Relaxed structures from a DFT study of an O vacancy near the interface of amorphous Al2O3 on amorphous InGa3Zn2O8

They can include metastable forms and reference structures, such as a clean host or a free molecule. Learned potentials proposed many of the starting structures, and made any amorphous part.

A periodic cell (Al104Ga60In20O315Zn40), relaxed in HSE06:
539
Lattice="11 11 0 -11 11 0 0 0 25.3497" pbc="T T T"
Ga -2.636 3.947 0.212
O 7.841 9.348 0.235
O -3.162 9.381 0.213
Ga -2.639 14.888 0.177
O 0.274 9.892 0.256
O 0.266 20.889 0.271
In 2.527 3.917 0.417
In 2.545 14.878 0.367
O -5.396 7.191 0.711
O 5.605 7.18 0.701
Zn -3.503 11.335 0.691
Zn 7.482 11.291 0.704
Zn -7.418 11.698 0.679
Zn 3.586 11.656 0.682
Ga -1.436 9.099 0.892
Ga 5.534 16.242 0.941
Ga -1.432 20.081 0.919
Ga 3.462 7.337 1.024
Ga -5.449 16.256 1.014
Ga 3.413 18.317 0.983
O -2.071 5.499 1.148
O -2.088 16.449 1.116
O 3.674 16.451 1.107
O 3.688 5.467 1.154
In -0.04 6.201 1.224
O 1.512 7.713 1.19
O -5.205 14.233 1.221
O 5.758 14.178 1.185
In -0.06 17.176 1.226
O 1.489 18.699 1.176
O -1.949 13.795 1.509
O -2.04 2.869 1.591
Zn -0.095 2.874 1.634
Zn 0.003 13.875 1.6
O 0.317 0.989 1.719
O 0.365 11.98 1.708
O -8.019 13.322 1.688
O 2.94 13.293 1.675
O -7.741 10.137 1.753
O 3.281 10.094 1.765
Zn -9.578 9.677 1.883
Zn 1.428 9.686 1.873
O 8.949 10.529 2.144
O -2.038 10.555 2.114
O 6.248 11.348 2.233
O -4.713 11.434 2.223
O 0.712 4.482 2.305
O -1.16 7.824 2.296
O -1.153 18.786 2.314
O 0.683 15.494 2.374
Ga 6.009 13.107 2.613
O -7.105 7.81 2.745
Ga -4.95 13.175 2.662
Zn -2.763 17.39 2.702
O -5.046 5.52 2.783
Zn -2.719 6.445 2.753
O 3.932 7.791 2.828
O -5.022 16.569 2.872
O -3.786 8.02 3.087
Ga -0.724 11.398 3.083
Ga 10.263 11.387 3.113
Zn -2.355 3.718 3.247
O 7.253 7.964 3.217
Zn -2.17 14.611 3.18
Ga -5.417 7.303 3.305
In -3.737 10.025 3.442
Ga 3.83 9.835 3.483
Ga -7.176 9.908 3.463
In 7.262 9.986 3.481
Ga 2.794 13.013 3.463
Ga -8.168 13.057 3.473
Ga 5.596 7.335 3.55
O 0.354 9.859 3.572
O 0.347 20.841 3.584
O 0.861 6.747 3.882
Ga -0.349 8.119 3.937
O 7.246 13.497 3.916
O -6.342 13.618 3.908
O -3.68 13.562 3.944
O 4.609 13.568 3.851
Zn 4.723 15.604 3.896
O 0.926 17.754 3.93
Ga 1.191 4.822 4.04
Zn -6.262 15.665 3.993
Ga -0.335 19.083 3.958
Ga 1.204 15.851 4.103
O 2.885 11.349 4.156
O -8.134 11.394 4.152
O -1.009 12.843 4.239
O -2.155 16.205 4.174
O -1.041 1.826 4.266
O -2.357 5.271 4.294
Zn 2.714 7.122 4.321
Zn 2.784 18.16 4.307
O 5.394 9.584 4.404
O -5.597 9.767 4.367
O 1.703 2.952 4.561
O 3.01 5.213 4.6
O 1.714 13.949 4.588
O 3.054 16.215 4.683
O -2.421 10.708 4.92
O -8.057 8.947 5.016
O 8.572 10.685 4.955
O -5.904 7.238 5.136
O 2.896 8.893 5.059
Zn -9.425 10.361 5.1
Zn 1.565 10.354 5.102
Ga -2.72 12.538 5.19
Ga 8.248 12.532 5.169
O 5.108 7.119 5.37
O -1.076 8.071 5.592
Ga -5.556 13.517 5.623
Ga 5.422 13.489 5.557
O 5.851 15.287 5.622
O -0.997 19.043 5.645
O 0.395 4.701 5.747
O -5.046 15.319 5.741
Zn -0.371 2.897 5.843
Zn -0.199 13.815 5.808
O 0.479 15.699 5.854
Ga -6.385 8.886 5.958
O 6.556 12.137 6.019
In -3.032 15.817 5.986
Ga 4.498 8.763 6.065
O -4.385 12.203 6.096
In -3.241 4.987 6.192
Zn 4.776 16.899 6.421
O -2.328 2.859 6.473
In 2.32 3.884 6.473
Zn -0.35 6.362 6.49
O -2.207 13.838 6.494
In 2.424 14.902 6.536
Zn -0.311 17.353 6.609
In -1.977 9.61 6.673
In 9.135 9.633 6.702
O 0.5 10.393 6.655
O 0.552 21.316 6.685
Zn 4.869 5.747 6.754
O -6.994 13.537 6.761
O 4.015 13.459 6.758
O 4.489 10.386 7.015
O -6.483 10.488 6.961
O -3.985 9.211 7.192
O 7.102 9.226 7.248
Ga 6.247 10.844 7.306
O 0.881 2.472 7.421
O -1.866 5.744 7.447
O 1.157 7.19 7.385
Ga -4.723 10.884 7.4
O 1 13.461 7.443
O -1.98 16.782 7.396
O 1.258 18.079 7.526
O 3.292 5.182 7.663
O -4.721 6.046 7.656
Ga 0.739 8.867 7.743
O 3.602 16.129 7.747
O -6.802 8.089 7.782
Zn -9.513 11.621 7.772
Zn 1.544 11.588 7.783
Ga 0.84 19.79 7.786
O 4.146 8.053 7.945
O -2.234 11.291 8.064
O 8.884 11.306 8.071
O -4.945 17.013 8.237
O -0.98 8.976 8.505
Ga 4.444 12.95 8.467
Ga -6.59 13.052 8.476
In 8.031 13.232 8.475
In -2.96 13.261 8.521
O -0.895 19.927 8.51
Zn 2.643 6.739 8.58
Ga -7.143 9.849 8.635
O 6.125 12.173 8.65
O -4.905 12.27 8.685
Zn 2.858 17.742 8.71
In -4.843 7.861 8.774
In 6.256 7.979 8.785
O 1.953 9.634 8.845
Ga 3.822 9.801 8.752
O -8.966 9.594 8.877
O -7.851 11.806 8.883
O 3.183 11.75 8.945
O -3.897 4.01 9.049
Ga 5.438 15.868 8.95
Ga 0.334 2.747 9.201
Zn -2.231 5.145 9.221
Ga 0.398 13.742 9.205
Zn -2.212 16.158 9.202
O -3.779 14.971 9.415
O -1.382 3.232 9.525
O -1.306 14.247 9.483
O -5.509 9.777 9.578
O 0.257 0.892 9.695
O 5.465 9.732 9.686
Ga -1.419 10.922 9.737
O 0.232 11.883 9.688
O 4.494 14.328 9.665
O -6.547 14.363 9.74
Ga -5.364 15.916 9.697
O 1.57 3.935 9.845
Ga 9.616 10.944 9.769
O 1.626 14.968 9.835
Ga -1.523 7.939 9.936
O -6.149 6.331 9.974
O -3.24 7.338 9.972
O -3.204 18.447 10.046
Ga -1.471 18.969 9.969
O -0.936 6.26 10.339
O -0.924 17.261 10.297
Zn -9.063 11.081 10.369
Zn 1.877 11.076 10.395
O 2.092 6.919 10.538
O -2.77 12.027 10.549
Zn -4.712 11.307 10.55
Zn 6.319 11.269 10.565
O 8.222 12.003 10.558
O 2.086 17.951 10.636
Ga 3.085 14.367 10.842
Ga 3.013 3.337 10.878
O -1.208 9.494 11.003
O -1.143 20.521 11.027
In 0.735 5.411 11.165
In 0.73 16.43 11.158
O -8.015 9.808 11.336
O 2.972 9.791 11.286
O 2.438 12.774 11.539
O -8.584 12.725 11.555
In -1.862 13.623 11.642
In -1.865 2.579 11.676
Ga 4.578 6.216 11.712
Zn -3.146 6.314 11.749
Zn -3.099 17.359 11.789
Ga 4.459 17.376 11.781
Ga 2.26 8.228 11.858
Ga 2.21 19.296 11.926
O -0.037 3.531 11.999
O -0.02 14.563 11.977
O 3.384 4.627 12.133
O -5.674 12.031 12.077
O 5.33 12.031 12.065
O 3.568 15.683 12.053
O -2.784 4.455 12.155
O -2.729 15.501 12.19
O -4.902 6.912 12.425
O 6.136 6.981 12.407
Zn -7.311 11.146 12.543
Zn 3.695 11.136 12.496
Ga -1.109 9.095 12.846
O -0.683 12.131 12.845
O -0.698 1.08 12.86
Ga 1.083 1.529 12.863
O 3.559 7.393 12.9
Ga 1.104 12.559 12.853
Ga -1.099 20.147 12.885
O -2.474 7.844 12.963
O 0.678 8.312 12.966
O 3.516 18.475 12.989
O -2.443 18.881 12.999
O 0.657 19.339 13.031
O 0.588 5.647 13.271
O 0.605 16.662 13.28
Ga -4.802 12.879 13.415
Ga 6.198 12.854 13.424
O -9.006 11.059 13.549
O 2.01 11.071 13.516
Ga -4.23 8.245 13.554
Ga 6.789 8.278 13.567
O -2.96 13.128 13.609
O 8.04 13.112 13.621
Al 0.069 4.048 13.71
O -4.998 14.692 13.653
O 6.009 14.667 13.684
Al 0.063 15.063 13.696
Al -3.164 4.086 13.841
Zn 4.109 4.118 13.795
O -4.412 10.037 13.788
O 6.601 10.069 13.802
Al -3.153 15.094 13.85
Zn 4.143 15.153 13.784
O 1.302 2.85 14.089
O 1.313 13.88 14.077
Al 0.728 7.054 14.257
Al 0.712 18.056 14.297
O -1.248 10.029 14.425
O 9.749 10.039 14.483
O -1.442 4.02 14.612
Ga -1.531 11.956 14.584
Ga 9.463 11.952 14.616
O -1.432 15.022 14.618
Al 3.784 7.473 14.736
O -3.47 5.607 14.8
Al -7.233 7.501 14.838
O -3.47 16.605 14.812
O 4.247 5.701 15.027
O 4.245 16.716 15.032
O -5.187 7.62 15.104
O 5.8 7.617 15.092
O -7.584 9.303 15.1
O 3.409 9.267 15.062
O -5.456 12.372 15.122
O 5.539 12.368 15.131
O 2.136 6.78 15.22
Al -8.947 10.473 15.182
Al 2.063 10.471 15.153
O -0.63 7.288 15.321
Al -4.492 10.85 15.317
Al 6.507 10.858 15.344
O 2.119 17.779 15.261
O -0.641 18.282 15.369
O 3.327 3.432 15.531
O 3.335 14.44 15.508
Al -5.084 5.802 15.637
Al -5.088 16.795 15.638
Al -2.19 6.497 15.737
Al -2.209 17.502 15.769
O -0.425 1.911 15.913
Al 1.493 2.524 15.863
Al 2.592 5.139 15.893
Al -0.997 9 15.93
O -2.898 11.383 15.903
O 8.094 11.394 15.929
O -0.418 12.906 15.894
Al 1.49 13.522 15.851
Al 2.592 16.131 15.895
O 0.727 9.656 16.031
O 2.34 11.971 16.028
Al -1.005 19.996 15.982
O 0.896 4.291 16.114
O -2.677 8.224 16.089
O -8.667 11.97 16.058
O 0.901 15.286 16.129
O -2.701 19.228 16.104
O 0.732 20.645 16.058
Al -6.167 13.701 16.185
Al 4.837 13.711 16.176
Al -1.111 3.576 16.408
Al -1.107 14.569 16.406
O -5.206 9.81 16.521
O 5.777 9.805 16.521
O -5.123 15.124 16.485
O 5.876 15.136 16.486
Al -4.345 8.224 16.741
Al 4.117 9.333 16.708
Al -6.87 9.363 16.741
Al 6.623 8.214 16.752
O -1.938 5.19 16.936
O -1.939 16.178 16.947
O -2.825 2.882 16.97
O -6.887 7.652 17.007
O -2.822 13.87 16.959
O 4.155 7.644 17.052
O -4.235 6.384 17.18
O -4.231 17.374 17.177
Al -3.603 4.429 17.367
Al -3.603 15.414 17.369
Al -2.929 12.21 17.479
Al 8.066 12.224 17.496
O 2.717 5.327 17.632
O -8.032 10.204 17.638
O 2.964 10.2 17.595
O 2.724 16.32 17.633
O -6.593 12.942 17.673
O 4.409 12.953 17.666
O 1.643 2.54 17.815
Al 1.216 9.622 17.765
O 1.647 13.528 17.804
Al 1.223 20.622 17.787
Al -8.223 12.03 17.93
Al 2.786 12.024 17.91
O -0.707 9.117 18.101
O -0.72 20.115 18.101
O -0.594 3.471 18.225
Al 1.266 4.356 18.239
Al 2.977 6.992 18.172
O 1.508 7.963 18.231
O -0.59 14.46 18.223
Al 1.268 15.349 18.229
Al 2.965 17.989 18.164
O -4.357 11.619 18.335
O 6.637 11.616 18.335
O 1.499 18.961 18.251
O -4.055 8.544 18.468
O 6.936 8.535 18.474
O -1.528 11.811 18.479
O 9.467 11.821 18.494
Al 0.029 1.811 18.557
O 0.212 5.748 18.57
O -10.009 11.203 18.601
O 1 11.198 18.594
Al 0.036 12.802 18.552
O 0.214 16.739 18.578
Al -3.648 6.842 18.939
Al -0.144 7.443 18.95
Al -3.654 17.833 18.94
Al -1.432 5.072 18.958
Al -1.432 16.06 18.958
Al -0.151 18.434 18.96
O -3.395 4.793 19.086
O -1.905 6.877 19.089
O -3.398 15.782 19.089
O -1.909 17.866 19.09
Al -5.762 12.549 19.217
Al 5.241 12.55 19.212
Al -1.435 10.246 19.341
Al 9.563 10.251 19.343
Al -4.518 10.067 19.394
Al 6.477 10.059 19.395
O -6.175 9.36 19.65
O 4.822 9.354 19.658
O -7.494 11.928 19.674
O 3.514 11.918 19.656
O 3.554 6.817 19.807
O 3.572 17.817 19.79
O 1.949 4.266 20.04
O 1.972 15.259 20.027
O -4.934 6.45 20.1
O 6.052 6.44 20.093
O -4.948 13.912 20.132
O 6.065 13.914 20.13
O -2.93 10.083 20.225
O 8.068 10.078 20.222
O 0.564 1.886 20.272
O 0.574 12.884 20.265
Al -9.92 11.145 20.488
Al 1.084 11.141 20.482
Al -4.772 15.7 20.523
Al 6.245 15.705 20.521
Al -5.991 7.84 20.644
Al 5.003 7.833 20.649
O -8.802 9.74 20.594
O 2.201 9.739 20.592
O -5.176 11.464 20.628
O 5.831 11.467 20.626
O -1.126 4.712 20.679
O 0.293 7.495 20.669
Al -7.125 10.464 20.684
Al 3.875 10.461 20.676
O -1.122 15.701 20.682
O 0.281 18.49 20.679
Al 3.019 5.487 20.805
O -0.46 10.314 20.774
Al 3.033 16.488 20.792
O -0.463 21.312 20.776
Al 1.392 3.057 21.221
Al 1.418 14.051 21.207
O 4.446 4.591 21.38
O 4.461 15.596 21.377
Al 0.141 5.83 21.527
Al 1.83 8.142 21.529
Al -4.345 12.825 21.483
Al 6.675 12.824 21.475
Al 0.151 16.817 21.532
Al 1.825 19.144 21.529
O -4.651 8.603 21.608
O 6.352 8.592 21.601
O 1.896 6.248 21.929
O -7.312 8.227 21.886
O 3.684 8.22 21.896
Al -3.296 9.588 21.891
Al 7.709 9.57 21.884
O 1.911 17.255 21.912
O -3.727 4.879 22.036
O -2.669 13.349 21.961
O 8.344 13.346 21.985
O -3.733 15.878 22.029
Al -2.035 4.225 22.148
Al -2.053 15.212 22.129
O 2.779 13.435 22.226
O -8.245 13.453 22.245
O -9.902 11.379 22.285
O 1.102 11.381 22.282
O 0.499 3.991 22.387
O 0.551 15.005 22.376
O 4.015 10.938 22.475
O -6.992 10.952 22.487
Al -0.279 10.165 22.587
Al 4.226 14.37 22.631
Al -0.283 21.162 22.59
O -1.811 9.063 22.719
Al -6.796 14.386 22.654
O -1.811 20.047 22.718
O -1.128 6.041 22.759
O 5.713 13.436 22.84
O -5.305 13.454 22.844
O -1.112 17.022 22.775
O -3.802 11.11 22.858
O 7.204 11.087 22.855
O 0.908 8.812 23.036
Al -8.437 11.831 23.04
Al 2.575 11.817 23.031
O 0.9 19.81 23.036
Al -4.349 5.778 23.438
O -5.914 6.415 23.428
O 5.08 6.4 23.406
Al -4.359 16.761 23.441
Al -1.672 7.477 23.537
Al -6.714 7.93 23.485
Al 4.284 7.912 23.492
Al -5.535 10.831 23.528
Al 5.471 10.804 23.511
Al 8.521 12.346 23.465
Al -2.469 12.377 23.455
Al -1.673 18.462 23.537
O -1.675 3.79 23.944
O -0.972 11.482 23.865
O 10.026 11.468 23.87
O -1.66 14.741 23.906
O -3.343 7.119 24.032
Al 0.101 14.969 24.037
O -3.344 18.102 24.026
Al 0.093 3.973 24.06
O 5.458 9.145 24.137
O -5.551 9.166 24.145
O -6.909 14.48 24.416
O 4.112 14.467 24.391
O 2.953 19.022 24.64
O 2.97 8.02 24.662
O 2.171 11.536 24.687
O -8.847 11.56 24.697
O -4.311 4.593 24.828
Al 1.138 8.38 24.777
Al -5.244 13.628 24.769
Al 5.766 13.578 24.758
O -4.319 15.575 24.819
Al 1.116 19.381 24.777
O 5.181 11.844 24.912
O -5.812 11.88 24.924
O -3.427 12.939 24.85
O 7.577 12.897 24.866
O 0.969 5.159 25.006
O -0.661 7.706 24.98
Al -4.361 8.198 25.047
Al 6.643 8.18 25.042
O 0.605 13.586 25.021
O 0.96 16.134 25.025
O -0.673 18.698 24.987
O 0.558 2.595 25.058
Al 0.435 0.75 25.207
Al 0.452 11.742 25.188
